Relaxed structures from a DFT study of La in place of Hf paired with a vacancy of O at the head-to-tail 90° domain wall on (011) in polar orthorhombic (Pca21) HfO2

They can include metastable forms and reference structures, such as a clean host or a free molecule. Learned potentials proposed many of the starting structures, and made any amorphous part.

The defect with the wall at one place (Hf87LaO175, charge +1), relaxed in r2SCAN+rVV10:
263
Lattice="7.1141 5.2312 0 0 10.4624 0 3.5564 -0.0795 39.3342" pbc="T T T"
O 1.445 3.371 0.305
O 1.444 8.602 0.306
O 4.869 3.727 0.778
O 1.599 6.058 0.824
O 4.87 8.958 0.778
O 1.599 11.29 0.824
Hf 6.686 7.951 0.874
Hf 6.686 13.182 0.873
Hf 3.168 2.467 0.969
O 5.042 6.364 1.015
Hf 3.168 7.699 0.968
O 5.044 11.595 1.015
O 6.786 9.683 2.138
O 6.786 14.914 2.137
O 2.954 4.055 2.509
O 2.954 9.286 2.509
Hf 4.837 5.035 2.627
O 7.161 7.095 2.626
Hf 4.837 10.266 2.627
O 7.162 12.327 2.625
Hf 1.332 5.395 2.778
O 3.194 6.652 2.776
Hf 1.332 10.625 2.778
O 3.195 11.883 2.776
O 4.958 8.536 3.874
O 4.958 13.767 3.874
O 1.149 3.801 4.346
O 1.149 9.032 4.346
Hf 3.001 2.768 4.412
O 5.434 5.915 4.356
Hf 3.001 7.999 4.412
O 5.434 11.146 4.356
O 1.424 1.202 4.624
O 1.424 6.433 4.624
Hf 6.654 7.669 4.562
Hf 6.654 12.9 4.561
O 3.177 4.509 5.633
O 3.177 9.741 5.633
O 3.668 7.135 6.121
O 6.46 9.235 6.129
O 3.668 12.366 6.121
O 6.46 14.466 6.129
Hf 1.202 5.044 6.195
Hf 1.202 10.275 6.195
Hf 4.867 5.38 6.318
Hf 4.867 10.611 6.318
O 6.736 6.609 6.405
O 6.737 11.84 6.405
O 1.384 3.301 7.42
O 1.384 8.532 7.421
O 4.672 3.811 7.9
O 1.89 5.904 7.899
O 4.672 9.041 7.9
O 1.889 11.136 7.9
Hf 6.519 7.991 7.975
Hf 6.519 13.222 7.975
Hf 3.079 2.434 8.095
Hf 3.08 7.666 8.095
O 4.944 6.43 8.18
O 4.944 11.662 8.18
O 6.706 4.482 9.242
O 6.707 9.714 9.241
O 2.895 3.997 9.681
Hf 4.723 5.051 9.746
O 7.208 7.113 9.673
O 2.896 9.228 9.682
Hf 4.724 10.283 9.747
O 7.209 12.344 9.672
Hf 1.302 5.362 9.872
Hf 1.302 10.593 9.872
O 3.14 6.618 9.951
O 3.14 11.849 9.951
O 4.897 3.333 11.027
O 4.897 8.564 11.028
O 5.336 5.958 11.445
O 5.337 11.188 11.445
O 1.181 3.774 11.464
O 1.182 9.005 11.464
Hf 2.963 2.712 11.552
Hf 6.627 7.699 11.627
Hf 2.963 7.943 11.552
Hf 6.626 12.931 11.626
O 1.367 1.148 11.737
O 1.367 6.379 11.737
O 3.155 4.36 13.033
O 3.155 9.591 13.036
O 6.496 4.058 13.127
O 6.496 9.287 13.13
O 3.533 1.778 13.272
O 3.531 7.009 13.273
Hf 8.267 10.275 13.334
Hf 8.267 15.507 13.336
Hf 4.886 5.34 13.42
O 6.612 6.678 13.435
Hf 4.887 10.571 13.425
O 6.61 11.91 13.432
O 1.371 3.344 14.632
O 1.371 8.575 14.631
O 5.048 3.66 15.097
O 8.382 6.035 15.112
O 5.045 8.896 15.099
O 8.369 11.263 15.109
Hf 3.232 2.653 15.152
Hf 6.755 7.67 15.23
Hf 3.234 7.891 15.152
Hf 6.759 12.893 15.23
O 4.883 6.299 15.291
O 4.882 11.528 15.293
O 3.142 4.387 16.455
O 3.14 9.617 16.47
O 6.97 4.018 16.814
O 6.966 9.258 16.812
O 2.795 1.805 16.93
Hf 5.09 4.984 16.888
O 2.778 7.044 16.922
Hf 5.084 10.225 16.91
O 6.737 6.625 17.047
Hf 8.599 10.581 17.049
Hf 8.596 5.351 17.055
O 6.73 11.855 17.05
O 4.974 3.282 18.213
O 4.976 8.509 18.204
O 4.505 5.889 18.625
O 8.776 8.981 18.648
Hf 6.934 7.956 18.688
O 4.514 11.11 18.662
Hf 6.926 13.172 18.692
O 8.765 14.211 18.662
Hf 3.274 2.387 18.846
Hf 3.268 7.641 18.839
O 8.499 6.37 18.914
O 8.495 11.604 18.908
O 6.76 4.441 19.964
O 6.757 9.685 19.968
O 3.46 3.958 20.434
O 6.284 7.088 20.405
O 3.457 9.188 20.442
O 6.276 12.298 20.424
Hf 5.058 5.341 20.523
Hf 8.731 10.227 20.479
Hf 8.719 15.454 20.499
Hf 5.053 10.546 20.603
O 3.172 1.323 20.696
O 3.187 6.578 20.678
O 8.521 8.47 21.709
O 8.558 13.703 21.748
O 5.259 3.726 22.186
O 8.015 5.861 22.236
O 5.23 8.962 22.219
O 8.113 11.104 22.228
Hf 3.361 2.688 22.26
Hf 3.405 7.923 22.286
O 5.002 6.354 22.392
Hf 6.825 7.609 22.39
Hf 6.865 12.793 22.37
O 4.973 11.578 22.475
O 3.217 4.435 23.476
O 3.195 9.666 23.52
Hf 5.235 4.907 23.838
O 7.048 3.891 23.942
O 2.713 1.854 23.982
O 7.027 9.169 23.968
O 2.965 6.942 24.085
Hf 5.176 10.219 24.069
Hf 8.619 5.366 24.197
Hf 8.626 10.561 24.202
O 6.749 11.794 24.244
O 6.647 6.494 24.341
O 4.985 8.423 25.321
O 4.939 3.586 25.438
O 8.833 9.06 25.724
O 4.526 11.186 25.747
O 8.869 14.28 25.67
Hf 6.969 13.194 25.849
Hf 6.993 7.988 25.868
Hf 3.273 2.407 26.017
O 8.589 6.444 26.044
Hf 3.194 7.789 25.995
O 8.518 11.684 26.021
O 7.015 4.477 26.906
O 6.769 9.796 26.992
O 3.313 3.865 27.589
O 6.381 7.222 27.575
O 3.494 9.249 27.558
O 6.226 12.422 27.569
Hf 8.776 5.057 27.706
O 3.198 6.628 27.699
Hf 8.698 10.258 27.664
La 5.146 5.224 27.765
Hf 5.083 10.617 27.797
O 3.226 1.349 27.859
O 8.543 13.731 28.826
O 8.49 8.539 28.927
O 5.274 9.054 29.323
O 8.041 11.128 29.349
O 8.011 5.877 29.365
Hf 3.408 7.97 29.446
Hf 3.357 2.724 29.484
O 5.224 3.681 29.518
Hf 6.815 7.656 29.616
O 5.002 11.616 29.637
Hf 6.861 12.861 29.616
O 4.939 6.512 29.777
O 3.196 4.51 30.64
O 3.202 9.719 30.609
O 9.757 12.368 31.136
O 7.063 3.962 31.152
O 9.82 7.091 31.168
O 7.027 9.209 31.165
Hf 5.178 10.254 31.234
Hf 5.184 5.022 31.261
Hf 8.628 5.345 31.389
Hf 8.624 10.585 31.369
O 6.763 11.807 31.443
O 6.798 6.561 31.46
O 4.987 8.489 32.417
O 5 3.275 32.469
O 4.468 5.878 32.931
O 8.829 9.019 32.918
O 4.483 11.104 32.927
O 8.83 14.26 32.929
Hf 6.975 7.965 33.025
Hf 6.977 13.197 33.028
Hf 3.295 7.641 33.14
Hf 3.303 2.409 33.164
O 8.563 6.412 33.237
O 8.554 11.639 33.219
O 6.788 4.466 34.259
O 6.784 9.692 34.257
O 3.48 3.97 34.711
O 6.272 7.086 34.701
O 3.489 9.197 34.701
O 6.283 12.312 34.705
Hf 8.773 5.025 34.806
Hf 8.767 10.258 34.799
Hf 5.072 5.332 34.925
Hf 5.077 10.561 34.928
O 3.254 1.353 34.998
O 3.244 6.587 34.989
O 8.592 8.524 36.036
O 8.594 13.757 36.037
O 5.19 3.741 36.484
O 8.162 5.937 36.483
O 5.189 8.972 36.486
O 8.162 11.165 36.481
Hf 3.408 2.683 36.611
Hf 3.409 7.911 36.605
Hf 6.862 7.674 36.676
Hf 6.863 12.905 36.678
O 5.016 6.35 36.777
O 5.02 11.583 36.781
O 10.328 9.57 38.049
O 10.327 14.802 38.047
O 6.996 4.053 38.121
O 6.995 9.283 38.121
O 9.962 6.977 38.321
O 9.962 12.209 38.319
Hf 5.221 5.011 38.384
Hf 5.22 10.241 38.384
Hf 8.598 5.317 38.487
O 6.892 6.666 38.475
Hf 8.598 10.549 38.487
O 6.895 11.897 38.477

The defect with the wall at one place (Hf87LaO175, charge +1), relaxed in r2SCAN+rVV10:
263
Lattice="7.1141 5.2312 0 0 10.4624 0 3.5564 -0.0795 39.3342" pbc="T T T"
O 1.423 3.375 0.307
O 1.422 8.606 0.308
O 4.855 3.698 0.774
O 1.538 6.064 0.791
Hf 6.67 7.93 0.828
O 4.858 8.934 0.776
O 1.55 11.292 0.789
Hf 6.671 13.155 0.828
Hf 3.147 2.463 0.91
Hf 3.15 7.702 0.91
O 5.023 6.337 0.969
O 5.024 11.566 0.972
O 6.766 9.656 2.144
O 6.764 14.889 2.13
O 2.936 4.051 2.493
O 2.939 9.291 2.491
Hf 4.815 5.02 2.565
O 7.134 7.084 2.597
Hf 4.821 10.261 2.587
O 7.117 12.307 2.604
Hf 1.311 5.387 2.733
O 3.172 6.658 2.729
Hf 1.308 10.617 2.728
O 3.179 11.889 2.732
O 4.931 8.545 3.879
O 4.933 13.78 3.889
O 1.141 3.787 4.34
O 5.405 5.925 4.302
O 1.13 9.019 4.326
O 5.396 11.146 4.338
Hf 2.981 2.747 4.369
Hf 2.973 7.993 4.365
Hf 6.64 7.678 4.515
Hf 6.634 12.886 4.522
O 1.411 1.18 4.586
O 1.407 6.408 4.592
O 3.147 4.48 5.64
O 3.15 9.723 5.644
O 3.625 7.125 6.082
O 6.45 9.225 6.119
O 3.633 12.336 6.101
O 6.447 14.457 6.111
Hf 1.188 5.029 6.177
Hf 4.85 5.379 6.2
Hf 1.176 10.264 6.156
Hf 4.855 10.584 6.28
O 6.72 6.615 6.355
O 6.735 11.823 6.373
O 1.35 3.278 7.425
O 1.387 8.508 7.385
O 4.648 3.765 7.862
O 1.892 5.898 7.913
O 4.677 9 7.897
O 1.794 11.142 7.905
Hf 6.547 13.188 7.937
Hf 3.042 2.368 8.048
Hf 6.503 7.961 7.963
O 4.905 6.392 8.069
Hf 3.082 7.646 8.067
O 4.935 11.616 8.153
O 6.69 4.473 9.153
O 6.712 9.704 9.197
Hf 4.673 4.944 9.516
O 2.86 3.929 9.62
O 2.88 9.207 9.646
Hf 4.731 10.257 9.747
O 7.195 12.355 9.659
O 6.942 6.979 9.763
Hf 1.288 5.404 9.874
Hf 1.282 10.599 9.88
O 3.158 11.832 9.922
O 3.26 6.532 10.019
O 4.922 8.46 10.999
O 4.968 3.623 11.116
O 1.039 3.856 11.348
O 1.073 9.099 11.403
O 5.38 11.225 11.425
Hf 2.939 2.77 11.528
Hf 2.914 8.026 11.546
O 1.389 1.26 11.7
O 1.318 6.482 11.722
Hf 6.714 7.827 11.673
Hf 6.634 12.907 11.696
O 2.893 4.514 12.586
O 3.137 9.834 12.67
O 3.68 1.997 13.248
O 6.412 9.287 13.236
O 3.524 7.26 13.253
Hf 1.209 10.297 13.343
O 6.593 14.366 13.268
La 4.761 5.263 13.445
O 6.709 6.666 13.378
Hf 8.245 10.327 13.385
Hf 4.824 10.655 13.476
O 6.68 11.85 13.537
O 1.364 3.307 14.506
O 1.416 8.578 14.606
O 1.865 0.704 15.028
O 1.894 5.916 15.045
O 4.631 9.093 15.002
Hf 6.499 8.008 15.125
O 4.682 3.72 15.197
Hf 6.55 13.225 15.163
Hf 3.045 2.437 15.295
Hf 3.091 7.694 15.295
O 4.904 11.654 15.316
O 4.967 6.55 15.457
O 6.71 4.548 16.319
O 6.704 9.757 16.289
O 2.842 4 16.831
O 7.263 7.175 16.815
O 2.879 9.247 16.844
O 7.2 12.361 16.847
Hf 4.721 5.06 16.94
Hf 4.728 10.292 16.914
Hf 8.396 5.392 17.049
O 3.143 1.382 17.122
O 3.108 6.599 17.139
Hf 8.392 10.615 17.069
O 4.906 3.313 18.148
O 4.919 8.527 18.097
O 5.437 5.915 18.611
O 8.19 9.066 18.608
O 5.422 11.142 18.607
O 8.191 14.287 18.598
Hf 2.929 2.772 18.708
Hf 2.931 8.002 18.705
Hf 6.611 7.679 18.82
Hf 6.602 12.909 18.844
O 8.466 6.445 18.899
O 8.457 11.681 18.916
O 3.118 4.503 19.939
O 3.121 9.729 19.937
O 3.623 1.887 20.385
O 6.426 4.007 20.392
O 3.634 7.123 20.381
O 6.417 9.234 20.381
Hf 8.253 5.064 20.479
Hf 8.247 10.293 20.485
Hf 4.833 5.369 20.605
Hf 4.829 10.598 20.608
O 6.662 6.624 20.669
O 6.651 11.852 20.677
O 8.426 8.562 21.718
O 8.428 13.793 21.717
O 4.715 3.777 22.164
O 8.858 5.971 22.162
O 4.716 9.009 22.166
O 8.858 11.205 22.163
Hf 6.497 7.947 22.285
Hf 6.497 13.183 22.291
Hf 3.042 2.478 22.358
Hf 3.043 7.711 22.356
O 4.889 6.387 22.457
O 4.885 11.62 22.461
O 6.691 4.376 23.729
O 6.692 9.607 23.727
O 2.91 4.088 23.802
O 2.91 9.319 23.803
O 7.058 7.014 23.998
O 7.059 12.245 24.001
Hf 4.684 5.047 24.064
Hf 4.685 10.277 24.064
O 3.011 1.47 24.157
Hf 8.421 5.353 24.167
O 3.015 6.701 24.155
Hf 8.421 10.584 24.167
O 4.904 3.328 25.32
O 4.905 8.559 25.321
O 4.753 6.015 25.838
O 8.594 8.912 25.792
O 4.753 11.247 25.838
O 8.593 14.143 25.793
Hf 6.777 7.905 25.887
Hf 6.776 13.137 25.888
Hf 3.181 2.423 25.982
O 8.419 6.318 26.029
Hf 3.181 7.654 25.982
O 8.421 11.549 26.029
O 6.677 4.405 27.152
O 6.678 9.637 27.152
O 3.396 4.01 27.523
O 3.396 9.241 27.523
Hf 8.626 4.99 27.64
O 6.303 7.05 27.64
Hf 8.626 10.221 27.64
O 6.303 12.281 27.64
O 3.155 1.375 27.789
Hf 5.017 5.349 27.792
O 3.155 6.607 27.789
Hf 5.018 10.58 27.791
O 8.506 8.491 28.888
O 8.506 13.722 28.888
Hf 3.349 2.722 29.425
O 5.2 3.754 29.36
O 8.03 5.869 29.369
Hf 3.349 7.953 29.425
O 5.2 8.986 29.36
O 8.03 11.101 29.369
O 4.925 6.387 29.638
Hf 6.81 7.623 29.575
O 4.925 11.618 29.637
Hf 6.81 12.854 29.575
O 3.173 4.463 30.648
O 3.173 9.694 30.647
O 7.004 3.957 31.143
O 9.795 7.089 31.134
O 7.004 9.188 31.143
O 9.795 12.32 31.134
Hf 5.148 4.998 31.207
Hf 5.148 10.229 31.207
Hf 8.597 5.334 31.331
Hf 8.597 10.565 31.331
O 6.727 6.562 31.418
O 6.727 11.794 31.418
O 4.966 3.255 32.434
O 4.966 8.486 32.434
O 4.461 5.858 32.912
O 8.791 8.995 32.913
O 4.46 11.089 32.912
O 8.792 14.226 32.913
Hf 6.945 7.944 32.988
Hf 6.945 13.176 32.987
Hf 3.27 2.389 33.107
Hf 3.271 7.62 33.107
O 8.52 6.384 33.193
O 8.52 11.615 33.193
O 6.758 4.435 34.256
O 6.758 9.666 34.256
O 3.454 3.95 34.694
O 6.256 7.065 34.685
O 3.454 9.182 34.693
O 6.256 12.297 34.684
Hf 8.741 5.005 34.759
Hf 8.74 10.237 34.76
Hf 5.047 5.314 34.884
Hf 5.047 10.546 34.884
O 3.21 1.34 34.963
O 3.21 6.571 34.963
O 8.567 8.518 36.041
O 8.568 13.75 36.04
O 5.165 3.726 36.477
O 8.131 5.914 36.457
O 5.166 8.957 36.476
O 8.13 11.144 36.457
Hf 3.386 2.664 36.565
Hf 6.837 7.654 36.638
Hf 3.386 7.895 36.564
Hf 6.837 12.886 36.637
O 4.983 6.331 36.749
O 4.984 11.562 36.748
O 6.967 4.016 38.134
O 6.967 9.245 38.137
O 10.307 9.542 38.053
O 10.307 14.774 38.05
Hf 5.196 4.998 38.348
O 9.937 6.96 38.286
Hf 5.196 10.228 38.346
O 9.935 12.191 38.285
Hf 8.577 5.296 38.433
O 6.853 6.637 38.446
Hf 8.576 10.527 38.437
O 6.856 11.868 38.443

The defect with the wall at one place (Hf87LaO175, charge +1), relaxed in r2SCAN+rVV10:
263
Lattice="7.1141 5.2312 0 0 10.4624 0 3.5564 -0.0795 39.3342" pbc="T T T"
O 1.42 3.381 0.295
O 1.42 8.613 0.295
O 4.854 3.717 0.765
O 1.555 6.068 0.795
Hf 6.668 7.941 0.841
O 4.854 8.948 0.765
O 1.555 11.3 0.795
Hf 6.667 13.172 0.841
Hf 3.147 2.474 0.927
Hf 3.147 7.705 0.927
O 5.023 6.352 0.981
O 5.023 11.583 0.981
O 6.767 9.67 2.127
O 6.767 14.901 2.128
O 2.939 4.059 2.492
O 2.939 9.29 2.491
Hf 4.822 5.034 2.594
O 7.13 7.086 2.605
Hf 4.822 10.264 2.593
O 7.131 12.317 2.605
Hf 1.313 5.392 2.742
O 3.175 6.659 2.74
Hf 1.313 10.623 2.742
O 3.176 11.89 2.74
O 4.939 8.538 3.864
O 4.94 13.769 3.864
O 1.136 3.791 4.33
O 5.409 5.912 4.336
O 1.137 9.023 4.329
O 5.41 11.144 4.335
Hf 2.986 2.762 4.38
Hf 2.986 7.992 4.38
Hf 6.636 7.663 4.53
Hf 6.638 12.896 4.531
O 1.413 1.19 4.596
O 1.413 6.421 4.596
O 3.162 4.497 5.625
O 3.163 9.73 5.622
O 3.653 7.126 6.102
O 6.447 9.226 6.114
O 3.652 12.358 6.101
O 6.449 14.459 6.114
Hf 1.188 5.034 6.165
Hf 1.19 10.267 6.167
Hf 4.855 5.371 6.288
Hf 4.855 10.605 6.283
O 6.729 6.604 6.379
O 6.729 11.836 6.379
O 1.376 3.289 7.402
O 1.378 8.521 7.398
O 4.661 3.799 7.892
O 1.88 5.892 7.883
Hf 6.512 7.982 7.946
O 4.656 9.029 7.89
O 1.88 11.125 7.886
Hf 6.514 13.216 7.948
Hf 3.072 2.419 8.064
Hf 3.07 7.645 8.063
O 4.94 6.416 8.156
O 4.94 11.648 8.153
O 6.708 4.493 9.187
O 6.703 9.725 9.178
O 2.877 3.982 9.671
Hf 4.724 5.031 9.721
O 7.204 7.117 9.664
O 2.873 9.207 9.674
Hf 4.716 10.259 9.702
O 7.217 12.355 9.66
Hf 1.287 5.362 9.84
Hf 1.291 10.594 9.847
O 3.158 6.597 9.938
O 3.155 11.827 9.936
O 4.918 3.293 10.974
O 4.917 8.536 10.993
O 1.098 3.787 11.438
O 5.416 5.894 11.439
O 5.418 11.136 11.412
Hf 2.936 2.738 11.503
Hf 2.938 7.96 11.505
O 1.104 9.028 11.46
Hf 6.619 7.637 11.619
Hf 6.625 12.894 11.62
O 1.373 1.166 11.721
O 1.367 6.399 11.714
O 3.134 4.456 12.794
O 3.123 9.681 12.808
O 3.613 1.864 13.218
O 6.442 3.978 13.229
O 3.617 7.066 13.209
O 6.456 9.204 13.225
Hf 8.27 10.252 13.28
Hf 4.853 10.565 13.318
Hf 8.274 15.49 13.309
Hf 4.849 5.318 13.398
O 6.699 6.576 13.484
O 6.676 11.832 13.47
O 1.379 3.283 14.549
O 8.415 13.75 14.553
O 4.762 3.704 15.04
O 1.687 5.93 15.02
O 4.739 8.908 14.978
O 1.786 0.724 15.065
Hf 6.573 7.881 15.078
Hf 6.524 13.106 15.105
Hf 3.097 2.404 15.192
Hf 3.025 7.607 15.154
O 4.882 11.542 15.195
O 4.897 6.295 15.275
O 2.878 9.211 16.526
O 6.684 9.534 16.494
O 2.948 3.985 16.688
O 6.715 4.294 16.67
Hf 4.665 10.11 16.651
O 7.037 6.962 16.809
Hf 4.713 5.013 16.91
O 6.916 12.135 16.889
Hf 8.438 5.335 17.042
O 3.033 6.633 16.988
Hf 8.397 10.568 17.015
O 3.286 1.24 17.208
O 4.88 3.243 18.232
O 4.825 8.86 18.328
O 8.492 8.952 18.46
O 4.849 6.163 18.629
O 8.63 14.245 18.564
Hf 6.687 7.877 18.728
Hf 6.834 13.267 18.696
Hf 2.989 2.628 18.775
O 8.338 6.399 18.841
Hf 3.139 7.656 18.85
O 8.472 11.614 18.846
O 6.659 4.521 19.94
O 6.829 9.596 19.899
O 3.32 4.122 20.285
O 3.153 9.157 20.408
O 6.397 12.393 20.402
O 3.045 1.51 20.511
Hf 8.545 5.07 20.531
O 6.251 7.122 20.528
O 3.152 6.64 20.645
Hf 8.583 10.312 20.557
La 4.968 10.527 20.576
Hf 4.98 5.407 20.67
O 8.455 8.561 21.747
O 8.395 13.807 21.823
O 5.138 3.821 22.145
O 8 5.945 22.245
O 7.976 11.169 22.248
Hf 3.276 2.763 22.308
Hf 3.241 7.987 22.334
O 5.115 8.941 22.338
O 4.885 6.402 22.505
Hf 6.764 7.669 22.496
Hf 6.713 12.91 22.464
O 4.836 11.758 22.604
O 3.112 4.51 23.484
O 3.105 9.759 23.507
O 2.575 1.923 24.009
O 6.921 4.007 24.01
O 2.63 7.119 24.035
O 6.961 9.235 24.018
Hf 5.072 5.044 24.103
Hf 5.083 10.276 24.106
Hf 8.529 5.377 24.236
O 6.667 6.603 24.31
Hf 8.538 10.611 24.253
O 6.699 11.829 24.304
O 4.891 3.276 25.274
O 4.905 8.525 25.317
O 4.391 5.895 25.797
O 8.751 9.054 25.796
O 4.384 11.13 25.794
O 8.744 14.274 25.783
Hf 6.884 8.001 25.894
Hf 6.879 13.226 25.882
Hf 3.205 2.422 26.007
Hf 3.213 7.658 26.023
O 8.464 6.433 26.084
O 8.467 11.668 26.097
O 6.689 4.518 27.057
O 6.695 9.754 27.068
O 3.428 3.977 27.573
O 6.184 7.128 27.576
O 3.418 9.213 27.577
O 6.175 12.364 27.57
Hf 8.676 5.035 27.659
Hf 8.685 10.266 27.665
Hf 5.001 5.371 27.79
Hf 4.997 10.604 27.783
O 3.137 1.361 27.863
O 3.146 6.592 27.868
O 8.481 8.504 28.838
O 8.478 13.735 28.836
O 5.215 9.04 29.348
Hf 3.357 2.753 29.434
O 5.217 3.809 29.351
O 7.97 5.888 29.351
Hf 3.356 7.987 29.44
O 7.972 11.122 29.353
O 4.933 6.427 29.643
Hf 6.791 7.647 29.563
O 4.931 11.656 29.638
Hf 6.791 12.878 29.561
O 3.158 4.508 30.616
O 3.158 9.739 30.619
O 7.004 3.973 31.131
O 9.765 7.122 31.127
O 7.003 9.204 31.131
O 9.765 12.354 31.129
Hf 5.148 5.029 31.21
Hf 5.148 10.26 31.208
Hf 8.582 5.365 31.336
Hf 8.582 10.596 31.336
O 6.723 6.585 31.418
O 6.721 11.817 31.417
O 4.952 3.275 32.406
O 4.953 8.507 32.406
O 4.445 5.883 32.904
O 8.788 9.028 32.902
O 4.446 11.114 32.904
O 8.788 14.26 32.902
Hf 6.939 7.973 32.988
Hf 6.939 13.203 32.988
Hf 3.261 2.414 33.112
Hf 3.261 7.646 33.113
O 8.514 6.416 33.195
O 8.513 11.647 33.195
O 6.748 4.467 34.234
O 6.748 9.698 34.235
O 3.451 3.972 34.683
O 6.242 7.094 34.678
O 3.452 9.203 34.683
O 6.242 12.325 34.678
Hf 8.735 5.029 34.763
Hf 8.735 10.26 34.763
Hf 5.04 5.34 34.89
Hf 5.04 10.572 34.89
O 3.208 1.36 34.964
O 3.207 6.591 34.964
O 8.561 8.535 36.021
O 8.561 13.767 36.022
O 5.162 3.749 36.466
O 8.124 5.935 36.454
O 5.162 8.98 36.466
O 8.124 11.166 36.454
Hf 3.38 2.687 36.571
Hf 6.833 7.675 36.643
Hf 3.38 7.919 36.571
Hf 6.833 12.906 36.643
O 4.983 6.356 36.751
O 4.983 11.587 36.751
O 10.304 9.57 38.032
O 10.304 14.802 38.032
O 6.967 4.041 38.118
O 6.967 9.272 38.118
O 9.929 6.983 38.288
O 9.929 12.214 38.288
Hf 5.195 5.014 38.351
Hf 8.572 5.316 38.446
O 6.858 6.659 38.448
Hf 5.195 10.245 38.351
Hf 8.572 10.547 38.446
O 6.858 11.89 38.448
